Relaxed crystal structures

LiVO3 (C2/m), relaxed in r2SCAN+rVV10:
{"group": "C2/m", "cell": {"a": 10.005, "b": 3.612, "c": 7.434, "beta": 105.63}, "sites": [["Li", "4i", 0.321, 0.5, 0.6358], ["V", "4i", 0.1751, 0, 0.8326], ["O", "4i", 0.008, 0, 0.7789], ["O", "4i", 0.2288, 0, 0.6374], ["O", "4i", 0.2247, 0.5, 0.896]]}

LiVO3 (Pnma), relaxed in r2SCAN+rVV10:
{"group": "Pnma", "cell": {"a": 7.476, "b": 3.609, "c": 9.776}, "sites": [["Li", "4c", 0.3985, 0.75, 0.9233], ["V", "4c", 0.1436, 0.25, 0.069], ["O", "4c", 0.1454, 0.25, 0.2338], ["O", "4c", 0.3544, 0.25, 0.0101], ["O", "4c", 0.0955, 0.75, 0.0216]]}

LiVO3 (P21/m), relaxed in r2SCAN+rVV10:
{"group": "P2_1/m", "cell": {"a": 4.319, "b": 3.539, "c": 7.139, "beta": 104.85}, "sites": [["Li", "2e", 0.2462, 0.75, 0.5444], ["V", "2e", 0.1904, 0.25, 0.1708], ["O", "2e", 0.5659, 0.25, 0.1758], ["O", "2e", 0.2021, 0.25, 0.4124], ["O", "2e", 0.0611, 0.75, 0.1145]]}

LiVO3 (C2/m), relaxed in r2SCAN+rVV10:
{"group": "C2/m", "cell": {"a": 10.692, "b": 3.574, "c": 7.02, "beta": 101.17}, "sites": [["Li", "4i", 0.4079, 0, 0.6084], ["V", "4i", 0.2663, 0, 0.1863], ["O", "4i", 0.408, 0, 0.3265], ["O", "4i", 0.1584, 0, 0.3265], ["O", "4i", 0.2463, 0.5, 0.1026]]}

LiVO3 (Cmce), relaxed in r2SCAN+rVV10:
{"group": "Cmce", "cell": {"a": 3.609, "b": 10.304, "c": 14.315}, "sites": [["Li", "8f", 0, 0.8006, 0.0648], ["V", "8f", 0, 0.1092, 0.1632], ["O", "8f", 0, 0.961, 0.127], ["O", "8f", 0, 0.2114, 0.0718], ["O", "8f", 0, 0.6356, 0.1986]]}

LiVO3 (Ama2), relaxed in r2SCAN+rVV10:
{"group": "Ama2", "cell": {"a": 3.745, "b": 6.924, "c": 9.912}, "sites": [["Li", "4b", 0.75, 0.356, 0.851], ["V", "4b", 0.25, 0.1709, 0.0159], ["O", "4b", 0.25, 0.2425, 0.1706], ["O", "4b", 0.25, 0.3564, 0.9081], ["O", "4b", 0.75, 0.1086, -0.011]]}

ScVCO2 (P3m1), relaxed in r2SCAN+rVV10:
{"group": "P3m1", "cell": {"a": 3.053, "c": 6.842}, "sites": [["C", "1a", 0, 0, 0.5], ["Sc", "1b", "1/3", "2/3", 0.2581], ["V", "1c", "2/3", "1/3", 0.6632], ["O", "1c", "2/3", "1/3", 0.1335], ["O", "1b", "1/3", "2/3", 0.7916]]}

ScVCO2 (P21/m), relaxed in r2SCAN+rVV10:
{"group": "P2_1/m", "cell": {"a": 5.397, "b": 3.129, "c": 6.231, "beta": 88.17}, "sites": [["C", "2e", 0.7725, 0.25, 0.4894], ["V", "2e", 0.0564, 0.25, 0.3141], ["Sc", "2e", 0.5775, 0.75, 0.2327], ["O", "2e", 0.3806, 0.25, 0.1341], ["O", "2e", 0.9626, 0.75, 0.1699]]}
